Relaxed point defects in BaMg5As4 (P-3m1)

Each is one defect in a periodic cell, named by the atoms that it adds and removes. Nearby atoms may have rearranged, and its site needn't be the most stable one. Unless it was free, the lattice is the bulk crystal's, which may come from another functional.

As in place of one Ba atom (As29Ba6Mg35, charge -1), loosely relaxed in r2SCAN:
70
Lattice="-8.7464 -7.5746 0 -10.933 3.7873 0 0 0 -14.4978" pbc="T T T"
Ba -10.881 -3.887 -14.481
Ba -6.625 -3.879 -14.464
Ba -12.984 0.086 -14.477
Ba -8.895 0.079 -14.471
Ba -15.434 -3.75 -14.442
Ba -4.29 0.022 -14.443
As -10.975 -6.28 -12.272
As -13.124 -2.508 -12.328
As -8.749 -2.53 -12.312
As -4.35 -2.488 -12.328
As -6.601 1.286 -12.325
As -17.464 -2.492 -12.249
As -10.938 1.236 -12.164
Mg -8.753 -5.11 -11.56
Mg -13.15 -5.033 -11.518
Mg -10.932 -1.28 -11.487
Mg -15.295 -1.221 -11.517
Mg -6.56 -1.246 -11.548
Mg -2.126 -1.206 -11.533
Mg -8.813 2.577 -11.524
Mg -10.969 -6.265 -9.633
Mg -17.455 -2.477 -9.608
Mg -13.13 -2.503 -9.612
Mg -8.727 -2.523 -9.619
Mg -4.341 -2.47 -9.631
Mg -6.595 1.292 -9.627
Mg -10.931 1.25 -9.528
As -13.165 -5.024 -8.777
As -8.75 -5.032 -8.801
As -10.923 -1.306 -8.753
As -15.276 -1.193 -8.765
As -6.538 -1.234 -8.801
As -2.184 -1.21 -8.759
As -8.738 2.565 -8.747
Mg -8.756 -7.48 -7.338
Mg -10.939 -3.808 -7.294
Mg -6.574 -3.769 -7.253
Mg -4.358 0.029 -7.288
Mg -15.315 -3.772 -7.25
Mg -13.151 -0.019 -7.232
Mg -8.715 -0.034 -7.23
As -10.975 -6.271 -5.707
As -17.515 -2.494 -5.703
As -13.168 -2.549 -5.688
As -8.705 -2.496 -5.723
As -10.966 1.195 -5.731
As -6.618 1.261 -5.651
As -4.351 -2.514 -5.643
Mg -2.141 -1.226 -4.976
Mg -8.831 2.542 -4.99
Mg -13.176 -5.059 -4.874
Mg -8.77 -5.009 -4.891
Mg -10.942 -1.355 -4.926
Mg -15.325 -1.269 -4.867
Mg -6.537 -1.265 -4.856
Mg -10.955 1.095 -3.052
Mg -10.93 -6.21 -2.976
Mg -17.563 -2.452 -2.969
Mg -13.149 -2.543 -2.963
Mg -8.714 -2.519 -2.991
Mg -6.588 1.211 -2.952
Mg -4.365 -2.561 -2.942
As -2.126 -1.162 -2.251
As -8.823 2.587 -2.266
As -13.194 -5.049 -2.154
As -8.768 -4.994 -2.227
As -10.933 -1.355 -2.216
As -15.313 -1.263 -2.149
As -6.528 -1.267 -2.123
As -10.928 2.669 -0.812

As in place of one Ba atom (As29Ba6Mg35, charge -3), loosely relaxed in r2SCAN:
70
Lattice="-8.7464 -7.5746 0 -10.933 3.7873 0 0 0 -14.4978" pbc="T T T"
Ba -15.434 -3.801 -14.482
As -13.128 -2.52 -12.299
As -8.729 -2.532 -12.312
As -4.344 -2.523 -12.338
As -10.929 1.213 -12.267
As -6.557 1.263 -12.334
As -17.39 -2.533 -12.161
As -11.008 -6.312 -12.127
Mg -8.74 -5.167 -11.715
Mg -6.534 -1.27 -11.584
Mg -13.141 -5.038 -11.493
Mg -10.918 -1.294 -11.518
Mg -15.273 -1.244 -11.489
Mg -2.122 -1.246 -11.53
Mg -8.796 2.537 -11.543
Mg -8.712 -2.574 -9.654
Mg -17.442 -2.518 -9.563
Mg -13.115 -2.522 -9.612
Mg -4.338 -2.499 -9.64
Mg -10.922 1.211 -9.614
Mg -6.571 1.26 -9.643
Mg -10.923 -6.293 -9.533
As -13.161 -5.027 -8.763
As -8.703 -5.044 -8.754
As -10.904 -1.32 -8.781
As -6.535 -1.259 -8.834
As -2.161 -1.29 -8.77
As -15.243 -1.221 -8.754
As -8.738 2.485 -8.781
Mg -10.943 -3.791 -7.261
Mg -6.525 -3.771 -7.274
Mg -13.132 -0.017 -7.265
Mg -8.728 -0.031 -7.262
Mg -15.28 -3.848 -7.218
Mg -4.39 0.001 -7.239
Mg -10.926 3.708 -7.243
As -10.958 -6.376 -5.719
As -17.472 -2.615 -5.73
As -13.122 -2.564 -5.667
As -4.452 -2.603 -5.721
As -8.756 -2.507 -5.691
As -10.947 1.243 -5.72
As -6.51 1.206 -5.698
Mg -8.762 -5.1 -5.05
Mg -15.332 -1.331 -4.877
Mg -10.96 -1.251 -4.884
Mg -2.256 -1.323 -4.903
Mg -8.714 2.438 -4.884
Mg -13.062 -5.097 -4.832
Mg -6.556 -1.29 -4.842
Mg -17.53 -2.618 -2.97
Mg -4.434 -2.601 -2.975
Mg -8.762 -2.399 -2.974
Mg -6.516 1.234 -2.953
Mg -10.945 1.336 -2.951
Mg -13.122 -2.54 -2.944
Mg -10.815 -6.392 -2.771
As -8.661 -4.918 -2.446
As -2.267 -1.386 -2.307
As -13.09 -5.058 -2.175
As -15.334 -1.324 -2.171
As -10.955 -1.207 -2.198
As -8.703 2.461 -2.244
As -6.544 -1.27 -2.122
As -9.183 -6.227 -0.371
Ba -6.723 -3.981 -0.01
Ba -10.946 -3.748 -0.004
Ba -4.081 0.046 -0.005
Ba -13.089 0.05 -0.004
Ba -8.759 0.07 0.001

As in place of one Ba atom (As29Ba6Mg35, charge -2, atomic moments summing to 0.5 μB), loosely relaxed in r2SCAN:
70
Lattice="-8.7464 -7.5746 0 -10.933 3.7873 0 0 0 -14.4978" pbc="T T T"
Ba -6.659 -3.891 -14.466
Ba -15.437 -3.812 -14.486
Ba -10.917 -3.772 -14.471
Ba -8.788 0.109 -14.492
As -13.118 -2.518 -12.327
As -8.734 -2.502 -12.306
As -4.351 -2.52 -12.324
As -10.929 1.224 -12.268
As -6.552 1.263 -12.335
As -10.976 -6.313 -12.218
As -17.406 -2.54 -12.208
Mg -8.72 -5.106 -11.68
Mg -6.539 -1.257 -11.555
Mg -13.136 -5.035 -11.52
Mg -10.924 -1.273 -11.511
Mg -2.125 -1.254 -11.542
Mg -15.272 -1.248 -11.502
Mg -8.788 2.528 -11.545
Mg -10.903 -6.288 -9.573
Mg -17.457 -2.519 -9.584
Mg -13.108 -2.524 -9.622
Mg -8.718 -2.549 -9.641
Mg -4.345 -2.505 -9.623
Mg -10.924 1.225 -9.614
Mg -6.562 1.268 -9.636
As -13.128 -5.038 -8.794
As -8.707 -5.037 -8.782
As -10.911 -1.309 -8.774
As -6.541 -1.253 -8.817
As -2.166 -1.265 -8.789
As -15.252 -1.239 -8.772
As -8.733 2.503 -8.787
Mg -10.935 -3.789 -7.265
Mg -6.541 -3.793 -7.263
Mg -13.119 -0.033 -7.259
Mg -8.745 -0.015 -7.264
Mg -4.385 -0.011 -7.259
Mg -10.925 3.716 -7.255
Mg -15.291 -3.833 -7.239
As -10.959 -6.372 -5.73
As -17.493 -2.597 -5.718
As -13.134 -2.566 -5.679
As -4.441 -2.601 -5.731
As -8.762 -2.546 -5.668
As -10.945 1.224 -5.715
As -6.522 1.21 -5.711
Mg -8.764 -5.116 -5.014
Mg -13.091 -5.089 -4.86
Mg -15.335 -1.324 -4.879
Mg -10.959 -1.273 -4.874
Mg -6.564 -1.295 -4.862
Mg -2.244 -1.338 -4.914
Mg -8.722 2.446 -4.889
Mg -17.523 -2.618 -2.97
Mg -4.415 -2.582 -2.987
Mg -8.758 -2.461 -2.954
Mg -6.528 1.233 -2.968
Mg -10.943 1.317 -2.951
Mg -10.893 -6.405 -2.936
Mg -13.13 -2.548 -2.949
As -8.739 -5.022 -2.328
As -2.249 -1.343 -2.288
As -13.085 -5.075 -2.169
As -15.337 -1.311 -2.17
As -10.953 -1.243 -2.179
As -8.708 2.467 -2.245
As -6.554 -1.28 -2.138
As -8.984 -6.249 -0.105
Ba -4.181 -0.008 -0.006
Ba -13.069 0.095 -0.004

As in place of one Mg atom (As29Ba7Mg34, charge +1), relaxed in r2SCAN:
70
Lattice="-8.7464 -7.5746 0 -10.933 3.7873 0 0 0 -14.4978" pbc="T T T"
As -10.928 -6.299 -12.322
As -17.485 -2.53 -12.33
As -13.135 -2.519 -12.325
As -8.751 -2.525 -12.304
As -4.357 -2.505 -12.334
As -10.912 1.254 -12.328
As -6.537 1.255 -12.325
As -8.741 -5.064 -11.527
Mg -13.13 -5.019 -11.496
Mg -10.969 -1.262 -11.499
Mg -6.525 -1.258 -11.499
Mg -2.152 -1.287 -11.503
Mg -15.286 -1.224 -11.502
Mg -8.738 2.49 -11.503
Mg -17.487 -2.514 -9.556
Mg -13.124 -2.508 -9.593
Mg -4.352 -2.5 -9.599
Mg -10.912 1.267 -9.598
Mg -6.54 1.268 -9.593
Mg -10.92 -6.296 -9.548
Mg -8.742 -2.515 -9.548
As -13.104 -5.032 -8.797
As -10.929 -1.252 -8.796
As -6.542 -1.255 -8.798
As -15.302 -1.238 -8.801
As -2.161 -1.25 -8.8
As -8.725 2.533 -8.8
As -8.737 -5.039 -8.678
Mg -15.306 -3.795 -7.24
Mg -10.996 -3.757 -7.218
Mg -6.496 -3.753 -7.226
Mg -13.118 0 -7.241
Mg -8.743 0.002 -7.24
Mg -4.374 -0.002 -7.235
Mg -10.932 3.714 -7.22
As -10.954 -6.328 -5.721
As -17.498 -2.545 -5.725
As -13.133 -2.539 -5.712
As -8.755 -2.536 -5.727
As -4.38 -2.542 -5.711
As -10.946 1.248 -5.712
As -6.571 1.245 -5.718
Mg -13.135 -5.067 -4.903
Mg -8.756 -5.067 -4.936
Mg -15.315 -1.282 -4.901
Mg -10.939 -1.276 -4.905
Mg -6.567 -1.275 -4.907
Mg -2.198 -1.275 -4.901
Mg -8.751 2.506 -4.906
Mg -10.938 -6.316 -3.001
Mg -17.498 -2.53 -3.002
Mg -13.122 -2.528 -2.994
Mg -8.751 -2.535 -3.004
Mg -4.374 -2.535 -2.995
Mg -10.941 1.257 -2.997
Mg -6.564 1.255 -3
As -13.126 -5.057 -2.191
As -8.749 -5.057 -2.201
As -15.311 -1.273 -2.188
As -10.933 -1.268 -2.195
As -6.562 -1.271 -2.193
As -2.189 -1.268 -2.192
As -8.749 2.516 -2.192
Ba -15.288 -3.804 -0.035
Ba -10.937 -3.776 -0.035
Ba -6.556 -3.784 -0.029
Ba -13.111 -0.005 -0.015
Ba -8.75 0.001 -0.047
Ba -4.381 -0.019 -0.04
Ba -10.936 3.776 -0.04

As in place of one Mg atom (As29Ba7Mg34, charge +2, atomic moments summing to 0.5 μB), loosely relaxed in r2SCAN:
70
Lattice="-8.7464 -7.5746 0 -10.933 3.7873 0 0 0 -14.4978" pbc="T T T"
As -10.876 -6.279 -12.263
As -8.752 -2.568 -12.258
As -17.532 -2.501 -12.267
As -13.17 -2.52 -12.33
As -4.34 -2.478 -12.339
As -10.896 1.224 -12.336
As -6.54 1.26 -12.326
As -8.74 -5.057 -11.5
Mg -13.138 -5.004 -11.485
Mg -11 -1.286 -11.489
Mg -6.506 -1.259 -11.487
Mg -2.117 -1.308 -11.491
Mg -15.292 -1.184 -11.487
Mg -8.752 2.471 -11.488
Mg -13.146 -2.504 -9.594
Mg -4.337 -2.484 -9.6
Mg -10.905 1.244 -9.598
Mg -6.54 1.269 -9.589
Mg -10.975 -6.331 -9.495
Mg -17.428 -2.547 -9.498
Mg -8.739 -2.45 -9.499
As -8.733 -5.039 -8.872
As -13.121 -5.022 -8.789
As -10.951 -1.258 -8.789
As -2.145 -1.269 -8.794
As -15.292 -1.216 -8.789
As -6.523 -1.245 -8.791
As -8.725 2.51 -8.791
Mg -15.287 -3.817 -7.213
Mg -11.061 -3.72 -7.214
Mg -6.433 -3.711 -7.226
Mg -13.118 0 -7.232
Mg -8.737 0.027 -7.215
Mg -4.398 -0.009 -7.208
Mg -10.929 3.64 -7.216
As -10.941 -6.317 -5.767
As -8.752 -2.556 -5.776
As -17.521 -2.541 -5.773
As -13.147 -2.536 -5.705
As -4.371 -2.531 -5.705
As -10.941 1.235 -5.707
As -6.571 1.244 -5.71
Mg -13.132 -5.067 -4.904
Mg -8.758 -5.068 -4.937
Mg -15.329 -1.277 -4.912
Mg -10.937 -1.289 -4.913
Mg -6.569 -1.279 -4.908
Mg -2.187 -1.268 -4.909
Mg -8.753 2.509 -4.908
Mg -10.935 -6.31 -3.019
Mg -17.507 -2.528 -3.022
Mg -13.13 -2.526 -2.998
Mg -8.747 -2.541 -3.022
Mg -4.37 -2.531 -2.999
Mg -10.938 1.25 -2.999
Mg -6.565 1.255 -3.002
As -13.124 -5.057 -2.195
As -8.751 -5.057 -2.202
As -15.321 -1.272 -2.201
As -10.928 -1.278 -2.206
As -6.562 -1.274 -2.198
As -2.185 -1.26 -2.203
As -8.75 2.522 -2.197
Ba -15.29 -3.795 -0.054
Ba -8.754 0.002 -0.063
Ba -4.383 -0.008 -0.053
Ba -10.936 3.746 -0.051
Ba -10.961 -3.767 -0.049
Ba -6.529 -3.771 -0.045
Ba -13.106 -0.005 -0.029

Ba in place of one As atom (As27Ba8Mg35, charge +1), loosely relaxed in r2SCAN:
70
Lattice="-8.7464 -7.5746 0 -10.933 3.7873 0 0 0 -14.4978" pbc="T T T"
Ba -6.546 -3.802 -14.489
As -10.928 -6.341 -12.501
As -4.325 -2.55 -12.366
As -13.164 -2.512 -12.402
As -8.732 -2.5 -12.443
As -10.87 1.219 -12.379
As -17.524 -2.552 -12.343
As -6.516 1.238 -12.345
Mg -13.116 -5.015 -11.655
Mg -15.392 -1.269 -11.561
Mg -10.953 -1.311 -11.632
Mg -6.489 -1.288 -11.598
Mg -2.108 -1.34 -11.645
Mg -8.685 2.491 -11.559
Mg -8.778 -5.04 -11.464
Mg -11.166 -6.505 -9.984
Mg -13.216 -2.471 -9.791
Mg -8.682 -2.385 -9.849
Mg -4.26 -2.521 -9.683
Mg -10.868 1.184 -9.717
Mg -17.639 -2.581 -9.61
Mg -6.428 1.185 -9.634
As -13.012 -5.035 -8.883
As -10.944 -1.326 -8.889
As -8.599 2.355 -8.874
As -15.35 -1.253 -8.82
As -6.476 -1.34 -8.848
As -2.056 -1.228 -8.841
Ba -9.399 -5.062 -7.768
Mg -10.564 3.203 -7.357
Mg -11.802 -3.25 -7.308
Mg -15.453 -3.74 -7.228
Mg -6.106 -3.504 -7.205
Mg -8.611 -0.053 -7.222
Mg -13.15 0.051 -7.188
Mg -4.244 0.114 -7.119
As -17.602 -2.493 -5.753
As -8.611 -2.555 -5.718
As -4.267 -2.462 -5.655
As -10.875 1.161 -5.704
As -6.527 1.295 -5.724
As -13.309 -2.387 -5.562
As -11.043 -6.346 -5.495
Mg -10.862 -1.349 -4.891
Mg -6.496 -1.221 -4.86
Mg -8.704 2.521 -4.868
Mg -13.148 -4.986 -4.816
Mg -2.064 -1.256 -4.841
Mg -15.465 -1.189 -4.81
Mg -8.79 -5.071 -4.689
Mg -17.508 -2.532 -2.956
Mg -8.668 -2.522 -2.974
Mg -10.889 1.228 -2.98
Mg -6.536 1.273 -2.977
Mg -10.989 -6.335 -2.87
Mg -13.142 -2.479 -2.905
Mg -4.321 -2.499 -2.935
As -10.889 -1.286 -2.217
As -6.517 -1.253 -2.191
As -2.128 -1.297 -2.15
As -15.336 -1.241 -2.15
As -8.728 2.523 -2.214
As -8.748 -5.052 -2.111
As -13.144 -5.014 -2.137
Ba -8.69 0.012 -0.062
Ba -15.321 -3.798 -0.018
Ba -10.936 -3.785 -0.041
Ba -13.099 -0.02 -0.043
Ba -4.381 -0.03 -0.043
Ba -10.906 3.77 -0.018

Ba in place of one As atom (As27Ba8Mg35, charge +3), loosely relaxed in r2SCAN:
70
Lattice="-8.7464 -7.5746 0 -10.933 3.7873 0 0 0 -14.4978" pbc="T T T"
As -17.376 -2.469 -12.41
As -8.667 -2.51 -12.417
As -13.037 -2.386 -12.351
As -4.276 -2.375 -12.25
As -10.773 1.252 -12.326
As -10.922 -6.298 -12.204
As -6.417 1.304 -12.188
Mg -8.595 -4.99 -11.766
Mg -10.786 -1.277 -11.554
Mg -6.589 -1.262 -11.589
Mg -13.06 -4.79 -11.525
Mg -1.935 -1.311 -11.515
Mg -15.225 -1.201 -11.548
Mg -8.697 2.639 -11.51
Mg -4.25 0.133 -10.513
Mg -17.503 -2.213 -9.689
Mg -8.424 -2.697 -9.646
Mg -4.293 -2.652 -9.567
Mg -13.024 -2.423 -9.635
Mg -10.841 1.212 -9.599
Mg -6.737 1.432 -9.46
Ba -10.258 -5.878 -8.934
As -10.7 -1.373 -8.859
As -6.361 -1.139 -8.874
As -13.228 -4.965 -8.796
As -2.157 -1.366 -8.789
As -15.23 -1.278 -8.782
As -8.865 2.773 -8.82
Mg -15.373 -3.71 -7.317
Mg -6.339 -3.754 -7.198
Mg -13.192 0.036 -7.173
Mg -8.752 -0.11 -7.145
Mg -4.391 -0.066 -7.129
Mg -11.157 -3.211 -6.992
Mg -10.678 3.373 -6.911
As -10.874 -6.341 -5.769
As -8.737 -2.556 -5.763
As -6.544 1.233 -5.76
As -17.484 -2.542 -5.733
As -4.365 -2.523 -5.681
As -13.153 -2.437 -5.623
As -10.884 1.168 -5.631
Mg -8.712 -5.06 -4.901
Mg -13.11 -5.034 -4.943
Mg -6.549 -1.26 -4.865
Mg -2.155 -1.291 -4.859
Mg -15.33 -1.246 -4.826
Mg -8.637 2.484 -4.817
Mg -10.904 -1.253 -4.73
Mg -10.884 -6.293 -3.01
Mg -17.463 -2.511 -2.966
Mg -8.693 -2.529 -2.953
Mg -4.329 -2.505 -2.961
Mg -6.491 1.266 -2.997
Mg -13.081 -2.5 -2.928
Mg -10.872 1.288 -2.918
As -13.064 -5.042 -2.239
As -8.706 -5.041 -2.2
As -15.261 -1.247 -2.172
As -6.511 -1.243 -2.2
As -2.14 -1.235 -2.193
As -8.673 2.545 -2.171
As -10.869 -1.246 -2.121
Ba -6.477 -3.751 -0.058
Ba -19.625 -3.754 -0.019
Ba -15.208 -3.758 -0.024
Ba -10.888 -3.783 -0.028
Ba -13.052 0.048 -0.005
Ba -8.648 0.033 -0.012
Ba -4.307 0.054 -0.022

Ba in place of one As atom (As27Ba8Mg35, charge +5), loosely relaxed in r2SCAN:
70
Lattice="-8.7464 -7.5746 0 -10.933 3.7873 0 0 0 -14.4978" pbc="T T T"
As -13.135 -2.411 -12.364
As -10.816 1.192 -12.363
As -17.422 -2.549 -12.258
As -4.247 -2.395 -12.271
As -10.951 -6.304 -12.242
As -8.732 -2.549 -12.16
As -6.411 1.23 -12.156
Mg -8.673 -5.077 -11.989
Mg -6.512 -1.348 -11.554
Mg -1.928 -1.289 -11.569
Mg -13.08 -4.812 -11.544
Mg -10.962 -1.287 -11.526
Mg -15.268 -1.152 -11.546
Mg -8.719 2.437 -11.518
Mg -4.175 0.139 -10.459
Mg -17.065 -2.742 -9.693
Mg -4.212 -2.658 -9.582
Mg -13.137 -2.467 -9.641
Mg -8.642 -1.987 -9.571
Mg -10.947 1.231 -9.64
Mg -6.663 1.383 -9.43
Ba -10.156 -5.774 -9.079
As -13.139 -5.004 -8.802
As -10.954 -1.268 -8.764
As -6.294 -1.196 -8.82
As -2.156 -1.219 -8.82
As -15.277 -1.261 -8.714
As -8.864 2.536 -8.745
Mg -15.224 -3.766 -7.111
Mg -6.204 -3.616 -7.092
Mg -4.335 0.023 -7.105
Mg -13.098 0.051 -7.132
Mg -8.796 0.131 -7.012
Mg -11.217 -3.319 -6.95
Mg -10.728 3.393 -6.899
As -8.72 -2.529 -5.863
As -10.862 -6.268 -5.799
As -17.489 -2.517 -5.776
As -6.53 1.28 -5.71
As -4.298 -2.479 -5.644
As -13.183 -2.439 -5.58
As -10.9 1.197 -5.575
Mg -13.093 -5.032 -4.851
Mg -8.697 -5.021 -4.893
Mg -6.532 -1.234 -4.864
Mg -10.905 -1.264 -4.752
Mg -15.34 -1.219 -4.799
Mg -2.141 -1.221 -4.823
Mg -8.651 2.534 -4.771
Mg -10.875 -6.265 -2.982
Mg -17.486 -2.504 -2.952
Mg -8.69 -2.525 -2.972
Mg -6.504 1.274 -2.958
Mg -13.1 -2.499 -2.899
Mg -4.324 -2.495 -2.938
Mg -10.881 1.284 -2.89
As -13.074 -5.036 -2.192
As -8.708 -5.021 -2.166
As -15.288 -1.25 -2.156
As -6.522 -1.247 -2.201
As -2.146 -1.218 -2.188
As -10.865 -1.253 -2.147
As -8.682 2.539 -2.143
Ba -10.945 -3.757 -0.071
Ba -6.466 -3.734 -0.092
Ba -13.074 0.042 -0.058
Ba -10.892 3.747 -0.088
Ba -15.258 -3.788 -0.027
Ba -8.655 -0.005 -0.018
Ba -4.327 0.04 -0.044

Ba in place of one As atom (As27Ba8Mg35, charge -1), loosely relaxed in r2SCAN:
70
Lattice="-8.7464 -7.5746 0 -10.933 3.7873 0 0 0 -14.4978" pbc="T T T"
Ba -15.34 -3.781 -14.483
Ba -6.551 -3.814 -14.459
Ba -13.09 -0.015 -14.491
Ba -10.894 3.759 -14.49
As -10.966 -6.386 -12.557
As -13.092 -2.495 -12.414
As -8.64 -2.534 -12.367
As -17.523 -2.495 -12.295
As -4.329 -2.55 -12.338
As -10.842 1.216 -12.333
As -6.543 1.311 -12.335
Mg -13.087 -5.005 -11.647
Mg -2.1 -1.355 -11.622
Mg -10.79 -1.339 -11.588
Mg -8.855 -5.104 -11.467
Mg -15.34 -1.28 -11.521
Mg -6.454 -1.193 -11.545
Mg -8.711 2.593 -11.495
Mg -11.069 -6.477 -9.991
Mg -13.056 -2.42 -9.829
Mg -8.302 -2.7 -9.694
Mg -10.831 1.147 -9.654
Mg -4.244 -2.502 -9.648
Mg -6.425 1.347 -9.62
Mg -17.747 -2.241 -9.457
As -12.974 -4.964 -8.884
As -10.68 -1.419 -8.915
As -15.156 -1.251 -8.814
As -2.044 -1.252 -8.841
As -6.315 -1.112 -8.826
As -8.624 2.471 -8.847
Ba -9.564 -5.024 -7.727
Mg -6.331 -3.574 -7.43
Mg -11.876 -3.097 -7.326
Mg -8.594 -0.102 -7.309
Mg -10.649 3.235 -7.324
Mg -15.462 -3.711 -7.249
Mg -13.295 0.092 -7.168
Mg -4.31 0.103 -7.181
As -17.638 -2.553 -5.731
As -8.711 -2.557 -5.676
As -4.379 -2.5 -5.673
As -10.945 1.147 -5.675
As -6.545 1.296 -5.701
As -11.061 -6.419 -5.468
As -13.353 -2.379 -5.481
Mg -10.9 -1.339 -4.857
Mg -6.566 -1.24 -4.89
Mg -8.743 2.485 -4.87
Mg -13.135 -4.997 -4.832
Mg -2.154 -1.317 -4.82
Mg -15.545 -1.195 -4.838
Mg -8.81 -5.094 -4.697
Mg -17.523 -2.569 -2.952
Mg -8.705 -2.536 -2.974
Mg -6.542 1.265 -2.978
Mg -10.998 -6.367 -2.858
Mg -13.151 -2.492 -2.856
Mg -4.37 -2.524 -2.944
Mg -10.919 1.231 -2.95
As -15.349 -1.256 -2.152
As -10.901 -1.281 -2.171
As -6.549 -1.268 -2.196
As -8.737 2.492 -2.183
As -8.755 -5.075 -2.106
As -13.145 -5.029 -2.121
As -2.167 -1.321 -2.122
Ba -10.884 -3.79 -0.014
Ba -8.689 -0.018 -0.005
Ba -4.428 -0.043 -0.026

Ba in place of one As atom (As27Ba8Mg35, charge +4, atomic moments summing to 0.2 μB), loosely relaxed in r2SCAN:
70
Lattice="-8.7464 -7.5746 0 -10.933 3.7873 0 0 0 -14.4978" pbc="T T T"
As -17.388 -2.502 -12.36
As -13.074 -2.4 -12.359
As -8.694 -2.518 -12.331
As -4.264 -2.385 -12.262
As -10.787 1.233 -12.347
As -10.92 -6.298 -12.219
As -6.409 1.271 -12.188
Mg -8.615 -5.019 -11.856
Mg -10.867 -1.271 -11.551
Mg -6.552 -1.294 -11.588
Mg -15.235 -1.181 -11.555
Mg -13.064 -4.805 -11.537
Mg -1.931 -1.305 -11.544
Mg -8.695 2.55 -11.525
Mg -4.213 0.129 -10.509
Mg -17.331 -2.464 -9.713
Mg -4.273 -2.661 -9.576
Mg -13.08 -2.453 -9.637
Mg -8.556 -2.381 -9.649
Mg -10.883 1.223 -9.624
Mg -6.708 1.398 -9.468
Ba -10.209 -5.844 -8.961
As -6.357 -1.179 -8.854
As -13.202 -4.996 -8.8
As -15.262 -1.281 -8.759
As -10.815 -1.327 -8.819
As -2.163 -1.321 -8.804
As -8.858 2.669 -8.791
Mg -15.325 -3.755 -7.244
Mg -13.148 0.043 -7.157
Mg -6.268 -3.687 -7.14
Mg -8.777 -0.014 -7.106
Mg -4.37 -0.027 -7.122
Mg -11.174 -3.264 -6.967
Mg -10.691 3.38 -6.901
As -10.867 -6.309 -5.783
As -17.487 -2.528 -5.756
As -8.724 -2.548 -5.81
As -4.334 -2.502 -5.671
As -6.537 1.253 -5.749
As -13.162 -2.438 -5.62
As -10.885 1.179 -5.618
Mg -13.105 -5.03 -4.914
Mg -8.705 -5.045 -4.901
Mg -2.145 -1.264 -4.85
Mg -6.539 -1.247 -4.87
Mg -15.328 -1.237 -4.823
Mg -8.641 2.501 -4.804
Mg -10.904 -1.256 -4.747
Mg -10.878 -6.281 -3.007
Mg -17.469 -2.508 -2.968
Mg -8.687 -2.528 -2.968
Mg -4.323 -2.5 -2.959
Mg -6.493 1.27 -2.988
Mg -13.085 -2.499 -2.93
Mg -10.872 1.287 -2.918
As -13.064 -5.037 -2.229
As -8.702 -5.032 -2.196
As -15.268 -1.248 -2.172
As -6.512 -1.244 -2.206
As -2.137 -1.228 -2.198
As -8.674 2.544 -2.166
As -10.863 -1.249 -2.139
Ba -19.63 -3.773 -0.051
Ba -10.9 -3.784 -0.051
Ba -6.477 -3.746 -0.075
Ba -15.229 -3.776 -0.034
Ba -8.642 0.022 -0.023
Ba -13.059 0.053 -0.029
Ba -4.305 0.051 -0.038

Mg in place of one As atom (As27Ba7Mg36, charge +1), relaxed in r2SCAN:
70
Lattice="-8.7464 -7.5746 0 -10.933 3.7873 0 0 0 -14.4978" pbc="T T T"
Ba -6.568 -3.789 -14.49
As -4.385 -2.553 -12.374
As -13.171 -2.53 -12.351
As -10.937 1.232 -12.381
As -6.522 1.227 -12.35
As -10.905 -6.322 -12.257
As -17.547 -2.574 -12.272
As -8.776 -2.559 -12.255
Mg -8.72 2.436 -11.554
Mg -13.097 -5.051 -11.529
Mg -8.749 -5.059 -11.479
Mg -15.39 -1.295 -11.539
Mg -10.976 -1.298 -11.539
Mg -6.579 -1.311 -11.527
Mg -2.196 -1.304 -11.55
Mg -4.375 -2.589 -9.696
Mg -13.22 -2.499 -9.671
Mg -10.948 1.214 -9.723
Mg -6.477 1.194 -9.65
Mg -10.896 -6.405 -9.555
Mg -17.624 -2.741 -9.542
Mg -8.853 -2.571 -9.469
As -13.078 -5.047 -8.825
As -2.222 -1.366 -8.833
As -15.452 -1.306 -8.817
As -6.528 -1.308 -8.82
As -11.057 -1.213 -8.826
As -8.677 2.305 -8.849
Mg -8.774 -5.164 -7.823
Mg -10.843 3.327 -7.455
Mg -15.318 -3.81 -7.282
Mg -11.253 -3.514 -7.341
Mg -13.105 0.025 -7.276
Mg -8.691 0.014 -7.262
Mg -4.386 -0.006 -7.291
Mg -6.184 -3.495 -7.204
As -10.851 -6.204 -5.855
As -17.539 -2.432 -5.793
As -13.154 -2.471 -5.698
As -8.687 -2.517 -5.735
As -4.302 -2.445 -5.662
As -10.894 1.242 -5.703
As -6.548 1.298 -5.721
Mg -13.099 -5.022 -4.941
Mg -10.901 -1.277 -4.895
Mg -15.327 -1.222 -4.897
Mg -6.54 -1.21 -4.861
Mg -2.097 -1.181 -4.944
Mg -8.737 2.57 -4.919
Mg -8.733 -4.993 -4.779
Mg -10.913 -6.258 -3.004
Mg -17.493 -2.49 -2.986
Mg -13.119 -2.502 -2.988
Mg -8.713 -2.478 -2.965
Mg -4.338 -2.483 -2.974
Mg -10.908 1.277 -2.991
Mg -6.546 1.301 -2.995
As -13.101 -5.033 -2.218
As -8.74 -5.016 -2.151
As -10.92 -1.251 -2.2
As -15.309 -1.24 -2.199
As -6.53 -1.232 -2.166
As -2.153 -1.211 -2.235
As -8.734 2.557 -2.215
Ba -15.326 -3.799 -0.013
Ba -10.948 -3.771 0.001
Ba -13.109 0.003 -0.037
Ba -8.743 -0.006 -0.006
Ba -4.341 0.011 -0.006
Ba -10.923 3.779 -0.009
